Relaxed structures: amorphous Al50Si30Y20 oxide

A learned potential made each cell by melting and quenching, and DFT then relaxed it at 0 K.

A cell of the glass, with its volume free (Al19O61Si11Y7), relaxed in r2SCAN+rVV10:
98
Lattice="10.6753 0 0 0 10.6753 0 0 0 10.6753" pbc="T T T"
O 3.236 8.996 0.031
Y 3.131 6.718 0.222
Al 1.557 9.467 0.273
O 1.35 5.287 0.387
Al 0.057 6.459 0.572
O 5.1 2.855 0.733
O 1.012 7.921 0.931
O 5.22 10.501 0.94
O 5.486 7.779 1.048
Si 7.969 0.139 1.128
Si 6.449 3.708 1.075
O 6.523 5.361 1.133
O 9.637 0.254 1.246
Al 3.409 3.164 1.286
O 7.651 9.276 1.51
O 3.731 4.879 1.623
O 9.567 6.144 1.826
O 1.421 10.393 1.783
O 7.276 1.104 2.196
Si 6.406 8.503 2.195
Si 0.102 0.454 2.445
O 6.906 3.64 2.675
O 3.163 7.105 2.714
Y 4.58 0.46 2.925
O 0.253 1.933 2.949
O 3.313 2.388 2.872
Al 6.839 5.565 2.97
Si 3.682 5.619 3.1
O 7.048 7.324 3.131
Y 1.588 8.521 3.174
Si 9.778 5.76 3.372
O 5.605 9.242 3.404
Al 7.311 2.11 3.578
O 10.606 4.445 3.616
O 5.205 5.717 3.749
O 10.52 10.143 3.766
O 3.017 10.097 4.013
O 2.731 4.844 4.107
O 8.282 5.45 4.099
O 10.532 7.006 4.129
O 5.879 1.509 4.401
Al 10.437 2.925 4.374
Al 2.836 3.15 4.414
O 8.771 2.087 4.52
Y 5.611 7.696 5.048
O 1.359 2.6 5.293
O 1.814 8.233 5.393
Al 10.453 10.353 5.508
O 4.048 3.018 5.739
Al 2.778 9.657 5.678
Al 0.373 7.374 5.767
Al 5.585 2.156 6.006
O 9.826 8.768 6.041
O 1.393 0.009 6.245
O 7.141 3.026 6.152
O 9.7 3.521 6.191
Y 8.058 5.084 6.285
O 4.363 9.189 6.323
Si 8.672 2.252 6.404
O 9.497 0.796 6.465
O 6.116 6.11 6.631
O 7.052 8.992 6.557
Al 1.369 1.704 6.824
O 0.75 6.126 6.869
O 3.456 5.434 7.097
Si 8.564 8.703 7.144
O 5.75 0.911 7.254
Al 3.449 3.558 7.422
O 8.705 7.068 7.375
Al 5.631 9.837 7.377
O 2.909 1.906 7.696
Al 5.086 5.485 7.915
Si 2.002 5.866 7.855
O 8.368 2.234 8.15
O 5.073 3.68 8.183
O 0.624 1.883 8.379
O 8.965 9.463 8.449
O 1.888 4.317 8.482
O 8.296 4.977 8.549
O 2.286 6.997 8.922
Si 8.712 6.514 8.954
O 5.423 9.499 9.079
Y 9.729 0.611 9.22
Al 2.195 1.345 9.323
Y 5.925 1.765 9.363
Al 8.674 3.495 9.372
O 4.954 6.124 9.545
O 10.117 6.581 9.644
O 3.839 0.72 9.72
O 1.152 10.584 9.732
O 7.565 7.22 9.773
Al 1.069 3.87 10.054
O 10.12 3.32 10.219
O 7.69 0.609 10.287
Si 4.463 9.988 10.299
O 7.334 3.277 10.485
O 2.29 2.681 10.64
Al 6.209 6.67 10.608

A cell of the glass, with its volume free (Al18O61Si11Y8), relaxed in r2SCAN+rVV10:
98
Lattice="10.7878 0 0 0 10.7878 0 0 0 10.7878" pbc="T T T"
O 3.117 2.181 0.076
O 1.99 7.755 0.108
O 0.73 9.998 0.073
O 5.594 0.824 0.165
O 0.565 1.588 0.245
Al 9.12 5.333 0.162
Al 10.145 0.327 0.262
O 7.991 8.241 0.313
O 5.404 8.796 0.46
O 3.254 10.373 0.51
Si 4.643 2.34 0.641
O 6.183 6.086 0.661
O 2.261 5.112 1.129
O 10.336 6.247 1.127
Al 6.596 7.726 1.202
O 4.891 3.934 1.378
O 9.257 0.468 1.769
O 8.411 4.979 1.829
Y 1.942 9.034 1.976
O 4.733 1.679 2.194
Y 6.919 0.79 2.285
Si 9.814 5.584 2.522
Al 1.841 4.462 2.704
Y 6.412 5.021 2.717
O 2.059 2.768 2.818
O 0.029 4.311 2.78
O 6.804 7.416 2.903
O 0.08 9.43 3.04
O 7.313 2.79 3.171
O 5.777 10.078 3.208
Si 9.746 10.559 3.203
Al 3.419 1.862 3.345
O 3.345 8.481 3.325
O 2.726 0.24 3.667
O 8.242 10.138 3.694
O 9.605 6.344 3.905
Al 6.929 8.833 4.038
O 10.552 0.899 4.136
Al 4.245 9.751 4.093
O 1.977 4.866 4.385
Al 1.33 0.296 4.821
O 4.13 2.503 4.81
Si 7.399 2.98 4.784
Y 0.162 3.169 4.865
O 6.636 4.479 4.932
O 5.4 8.558 5.034
O 4.04 6.303 5.103
O 7.876 8.163 5.434
O 6.554 1.774 5.477
O 8.855 3.105 5.462
Si 2.552 5.813 5.546
Al 9.196 6.933 5.481
O 4.435 0.038 5.642
Si 4.959 1.585 5.834
O 1.502 6.962 5.827
O 1.59 9.777 5.904
O 1.409 1.676 6.022
Si 4.809 7.426 5.979
Al 6.874 5.3 6.489
O 8.562 5.702 6.545
O 10.017 8.105 6.571
Al 0.958 8.347 6.68
O 0.228 4.391 6.922
O 2.792 4.979 6.941
O 5.906 6.658 6.897
Al 8.456 8.913 6.955
O 8.559 10.6 7.148
O 4.004 8.123 7.192
O 4.825 1.86 7.437
Y 3.243 10.191 7.476
Al 1.066 1.723 7.761
O 6.697 4.183 7.78
Si 1.534 4.604 7.882
O 10.109 1.813 7.96
Y 9.021 3.95 7.983
Si 8.808 0.855 8.336
O 1.635 8.679 8.255
Al 6.039 2.685 8.406
O 7.596 8.306 8.428
O 7.644 1.979 8.476
O 1.694 3.147 8.589
O 1.948 0.589 8.758
Y 5.361 7.719 8.912
O 4.703 9.845 9.116
O 1.422 5.508 9.246
O 10.066 8.081 9.43
O 8.324 6.109 9.614
Si 8.546 7.744 9.672
O 9.03 0.167 9.765
O 4.12 5.992 9.831
Al 0.872 8.58 9.798
O 5.419 3.207 10.01
O 9.772 3.96 10.114
Al 2.043 0.693 10.536
Al 2.49 6.179 10.503
Y 1.048 3.577 10.735
Al 5.171 4.884 10.69
Si 4.762 10.19 10.707

A cell of the glass, with its volume free (Al19O63Si12Y7), relaxed in r2SCAN+rVV10:
101
Lattice="10.9057 0 0 0 10.9057 0 0 0 10.9057" pbc="T T T"
Y 4.269 5.723 0.039
O 8.523 9.474 0.142
O 3.986 10.683 0.188
O 6.544 1.774 0.549
O 5.939 4.255 0.46
O 10.3 5.088 0.524
Si 8.536 7.822 0.484
Al 4.788 9.132 0.483
O 1.982 1.147 1.178
O 10.28 1.404 1.224
Si 5.732 2.937 1.32
Y 7.912 0.234 1.445
Al 3.658 0.879 1.492
O 4.139 2.616 1.547
O 6.202 9.706 1.461
O 8.952 7.249 1.925
O 4.045 8.587 2.021
Si 0.715 1.288 2.146
Al 9.793 5.706 2.074
O 3.943 5.738 2.37
O 6.296 2.956 2.849
O 8.919 4.4 2.874
O 4.321 0.388 3.043
O 0.844 2.703 2.986
Al 5.306 9.762 3.021
O 0.704 10.874 3.079
O 0.276 5.483 3.195
Al 3.897 7.32 3.213
Y 2.944 3.899 3.259
O 9.078 10.331 3.461
O 6.643 0.196 3.621
Al 10.289 3.528 3.667
O 8.954 2.168 3.756
O 0.077 8.319 3.78
Al 5.457 1.623 3.925
Al 7.671 3.524 3.876
Si 10.608 9.88 3.886
Al 0.793 6.8 4.226
O 4.954 8.449 4.291
Al 8.155 0.743 4.443
O 2.62 6.906 4.38
O 4.199 2.656 4.585
O 7.364 4.878 4.936
O 6.842 2.206 5.081
O 2.123 4.212 5.227
O 10.452 3.66 5.422
O 7.189 7.564 5.416
O 10.731 10.239 5.466
O 1.613 1.851 5.905
Si 7.736 6.091 5.885
O 0.824 6.254 5.926
Al 5.658 8.261 5.918
O 8.415 0.284 6.081
Si 0.969 3.38 6.067
Al 2.586 6.223 6.088
O 9.247 6.558 6.197
Al 0.658 0.502 6.475
Y 8.754 8.923 6.571
O 6.253 9.74 6.607
Y 3.614 2.905 6.741
O 3.826 5.186 6.732
Al 6.493 2.338 6.773
O 5.241 1.14 7.153
Al 10.624 6.442 7.236
O 2.486 7.695 7.212
O 10.424 1.5 7.343
O 7.08 5.793 7.33
O 4.975 7.402 7.3
Si 8.949 0.942 7.496
O 1.534 10.293 7.459
O 5.654 3.627 7.568
O 1.404 3.814 7.603
Al 5.333 5.468 7.563
O 10.767 8.194 7.576
O 7.864 2.119 7.802
Si 5.52 10.57 7.812
Si 1.352 8.731 7.883
O 4.093 9.928 8.191
O 8.964 10.453 8.322
O 7.809 8.103 8.418
Al 3.801 8.201 8.518
O 10.784 5.597 8.715
O 2.796 2.144 8.838
Si 1.827 3.434 9.207
Al 7.184 6.576 9.161
O 6.422 10.537 9.168
O 5.627 5.674 9.272
O 2.057 8.713 9.34
Al 7.875 9.585 9.37
Y 2.337 0.079 9.608
O 8.364 5.211 9.594
Y 7.27 3.3 9.69
O 0.262 0.351 9.923
O 2.692 4.598 9.923
Si 9.882 5.74 10.033
O 8.919 1.96 10.141
O 0.53 2.955 10.07
O 4.411 7.895 10.183
O 9.692 7.341 10.325
Si 10.469 1.675 10.447
O 7.105 7.31 10.832

A cell of the glass, with its volume free (Al18O61Si11Y8), relaxed in r2SCAN+rVV10:
98
Lattice="10.9144 0 0 0 10.9144 0 0 0 10.9144" pbc="T T T"
O 6.245 6.656 0.08
O 2.198 9.484 0.061
O 0.28 3.104 0.345
O 4.676 2.346 0.443
Y 10.426 5.05 0.545
O 0.977 7.261 0.669
Si 2.432 8.036 0.698
O 8.953 1.357 0.879
O 7.496 9.199 0.881
Si 10.477 8.099 1.022
O 6.441 4.377 1.118
O 4.168 10.903 1.278
O 2.331 1.731 1.513
Si 3.945 1.611 1.642
Si 1.059 2.717 1.677
Al 5.785 6.604 1.804
O 10.74 9.457 1.775
O 9.755 6.916 1.902
O 8.868 3.832 2.205
O 1.474 4.139 2.341
O 5.396 8.303 2.327
O 2.833 8.333 2.371
Al 9.174 2.024 2.455
Si 7.416 4.502 2.451
Al 6.941 9.265 2.495
O 4.436 5.855 2.633
O 0.087 1.825 2.714
O 7.327 6.139 2.654
Al 4.332 9.802 2.683
O 4.29 2.067 3.16
O 5.927 10.513 3.263
O 8.238 1.073 3.549
Al 3.674 7.153 3.511
Y 0.977 9.719 3.518
O 6.66 3.73 3.649
Al 9.104 7.091 3.557
Y 3.162 4.267 3.712
O 3.107 10.569 3.691
O 7.935 8.552 3.778
O 10.459 8.152 4.283
Al 6.836 0.654 4.393
O 2.466 6.233 4.395
Al 3.375 1.215 4.509
Al 0.436 2.043 4.523
O 2.151 2.502 4.615
O 9.962 2.979 4.741
O 9.068 5.826 4.713
O 4.501 7.794 4.967
O 0.664 0.388 5.098
Si 6.22 3.437 5.176
O 5.889 1.83 5.334
O 4.823 4.185 5.521
Al 9.216 4.311 5.494
Al 7.836 9.051 5.461
O 1.508 8.989 5.838
O 6.97 10.489 5.806
Al 10.755 8.282 5.987
O 3.407 0.521 6.149
O 7.473 3.847 6.153
Y 2.454 6.87 6.415
Si 5.247 7.83 6.393
O 6.893 7.756 6.371
Al 1.787 10.682 6.355
O 9.159 8.772 6.628
O 0.368 7.013 7.032
O 9.989 4.352 7.068
O 2.362 4.945 7.3
O 4.81 9.09 7.268
Y 5.26 0.335 7.352
O 4.67 6.658 7.403
Al 8.144 7.775 7.735
Y 4.487 4.4 7.756
Al 10.431 5.805 7.913
O 1.317 10.766 7.989
O 8.779 6.291 8.172
O 4.911 2.246 8.349
O 1.106 2.497 8.31
Y 8.245 3.925 8.379
Al 1.606 4.11 8.696
Si 1.183 1.074 9.026
O 7.373 8.485 9.149
O 8.806 2.158 9.219
O 6.212 4.705 9.22
O 0.354 5.204 9.337
Y 5.118 8.045 9.447
O 3.151 3.952 9.538
O 4.768 10.158 9.552
O 2.701 1.097 9.818
Al 3.932 2.436 9.802
O 8.584 10.604 9.799
O 0.018 0.73 10.071
Si 9.34 1.076 10.277
Si 8.267 9.167 10.391
O 8.446 4.977 10.477
O 9.621 8.244 10.55
Si 6.849 5.165 10.64
Al 3.439 10.58 10.555
O 3.629 7.315 10.853

A cell of the glass, with its volume free (Al19O61Si11Y7), relaxed in r2SCAN+rVV10:
98
Lattice="10.5786 0 0 0 10.5786 0 0 0 10.5786" pbc="T T T"
O 6.532 7.045 0.143
Al 6.004 2.512 0.253
Si 8.763 3.481 0.345
O 8.364 10.398 0.266
Si 4.96 7.475 0.408
O 7.679 4.615 0.748
O 9.45 6.827 0.656
O 5.053 9.053 0.827
O 4.299 3.026 0.86
Al 7.801 6.282 1.097
O 1.208 8.102 1.082
O 1.241 5.608 1.288
O 0.386 0.308 1.435
O 4.03 6.674 1.406
Si 9.417 10.499 1.524
Si 10.354 7.702 1.73
Y 2.423 10.084 1.728
O 9.373 2.922 1.753
Y 6.29 10.487 1.908
O 6.458 2.207 1.957
Al 2.405 6.743 2.109
O 9.314 8.942 2.132
O 4.33 0.586 2.494
Al 4.189 2.342 2.472
Y 0.948 3.84 2.535
O 8.547 0.665 2.682
Al 8.006 2.346 2.847
O 7.824 6.487 2.861
O 2.46 2.177 3.047
O 2.698 8.303 3.087
O 0.003 7.26 3.287
O 2.523 5.404 3.381
O 9.939 4.789 3.491
O 4.74 3.57 3.764
O 7.548 3.972 3.837
Si 8.496 5.319 3.823
O 6.6 9.613 3.893
Al 3.95 5.112 4.275
O 7.03 1.706 4.401
Y 8.401 8.324 4.452
Al 2.133 1.538 4.665
Al 6.197 3.22 4.688
O 5.088 6.35 4.726
Al 2.81 8.574 4.767
O 0.734 2.603 4.906
Al 0.467 6.915 4.904
Si 6.829 0.187 5.028
O 2.499 10.352 5.045
O 8.554 6.142 5.229
O 2.15 7.11 5.509
O 8.278 10.319 5.591
O 10.293 8.283 5.75
O 4.316 8.726 5.674
O 3.438 1.857 5.869
O 3.304 4.522 5.926
Si 5.328 7.43 5.908
O 0.325 5.529 5.965
O 5.647 0.406 6.051
O 6.833 7.929 6.177
Al 4.003 10.541 6.209
Si 10.536 2.786 6.352
O 5.633 3.374 6.365
O 9.155 3.658 6.511
Si 4.02 3.183 6.628
Al 1.954 5.544 6.552
O 10.282 1.271 6.804
Al 9.249 5.492 6.804
Al 8.941 0.251 7.133
O 1.039 3.578 7.348
O 4.847 6.725 7.313
Al 10.504 8.368 7.526
O 7.748 5.503 7.799
O 3.699 10.332 7.943
O 7.755 1.161 8.001
O 9.101 9.31 8.011
O 3.523 3.055 8.146
Y 7.345 3.395 8.119
O 2.33 6.226 8.14
O 9.962 6.754 8.077
O 1.363 9.059 8.225
Y 7.538 7.652 8.354
Si 3.867 6.591 8.583
Al 1.795 2.758 8.688
O 1.478 1.101 8.804
Si 2.243 10.286 8.774
O 6.397 9.428 8.948
O 5.639 3.405 9.375
Al 7.327 0.33 9.492
O 4.201 7.921 9.499
O 4.301 5.52 9.646
Al 4.78 9.859 9.653
O 9.824 3.992 9.834
Y 0.635 5.646 9.839
Al 3.945 3.84 9.877
O 2.095 3.821 10.014
O 7.793 2.365 10.226
O 3.012 10.14 10.219
O 5.735 0.779 10.305

A cell of the glass, with its volume free (Al18O61Si11Y8), relaxed in r2SCAN+rVV10:
98
Lattice="10.7184 0 0 0 10.7184 0 0 0 10.7184" pbc="T T T"
Al 8.248 0.495 0.015
O 9.28 1.885 0.345
O 6.544 1.408 0.43
O 7.734 4.696 0.466
O 4.899 7.496 0.524
O 1.993 6.728 0.639
Al 9.174 8.703 0.589
O 0.632 3.389 0.723
Si 2.286 3.426 0.705
O 2.844 1.891 0.767
O 7.954 7.541 1.009
O 8.086 10.055 1.375
Al 8.356 5.949 1.542
Al 0.741 10.385 1.555
Al 10.1 2.53 1.726
Al 0.594 7.113 1.716
O 10.647 8.841 1.656
Y 4.089 0.269 2.022
Y 3.702 6.612 2.064
O 2.638 4.081 2.184
O 5.35 4.919 2.193
Y 6.733 2.91 2.279
O 9.979 5.982 2.401
O 10.712 1.049 2.456
O 2.12 10.517 2.645
Y 7.102 8.609 2.696
O 4.65 8.802 2.735
O 4.549 2.287 2.768
O 9.05 3.496 2.785
O 7.379 6.241 3.089
O 1.757 7.176 3.127
Si 3.347 3.173 3.34
Si 6.029 5.466 3.56
O 6.795 1.297 3.74
Al 9.717 4.824 3.804
Al 0.985 0.621 3.905
O 2.151 2.154 4.037
O 6.495 4.134 4.357
O 4.916 6.341 4.367
O 8.653 8.668 4.353
Si 4.589 9.054 4.368
O 4.626 10.712 4.427
O 3.665 4.105 4.542
O 0.541 4.249 4.513
O 0.481 9.802 4.547
O 6.111 8.692 4.745
Al 1.873 7.614 4.821
Si 5.927 0.832 5.019
O 3.269 8.609 5.1
O 0.115 1.642 5.242
Si 1.138 2.908 5.194
Si 10.044 8.909 5.207
O 9.105 5.218 5.434
O 0.206 7.555 5.531
Al 3.926 5.442 5.605
Al 7.502 9.045 5.836
O 5.11 1.954 5.911
Al 5.991 3.472 5.9
O 2.405 6.229 5.852
O 6.956 0.052 6.032
O 7.561 2.876 6.422
O 1.917 3.347 6.523
O 9.272 9.623 6.469
Y 0.462 5.523 6.608
Y 8.943 1.103 6.761
Al 8.556 4.239 6.776
O 4.837 4.474 6.797
O 7.127 7.851 6.97
O 10.031 3.644 7.468
Y 3.606 2.601 7.683
O 7.692 5.016 8.079
Al 7.765 6.799 8.062
O 9.529 6.82 8.106
O 10.495 0.83 8.224
O 3.039 0.127 8.354
O 5.261 0.995 8.789
O 1.06 5.94 8.826
O 0.699 8.569 8.754
O 5.222 8.963 8.946
O 7.837 1.323 8.997
O 3.829 6.71 8.971
O 2.006 2.344 9.146
Si 10.717 7.179 9.145
Al 0.024 10.107 9.133
Si 4.391 10.324 9.094
Y 10.594 2.684 9.32
O 5.924 3.387 9.401
O 6.482 6.623 9.38
Si 6.413 1.859 9.564
Al 6.869 4.852 9.663
Si 5.069 7.467 9.66
Al 2.516 6.004 9.841
O 9.191 9.816 9.922
Al 2.454 0.864 10.021
O 2.992 4.41 10.361
O 0.985 0.029 10.553
O 3.841 10.453 10.628
O 10.178 7.154 10.673
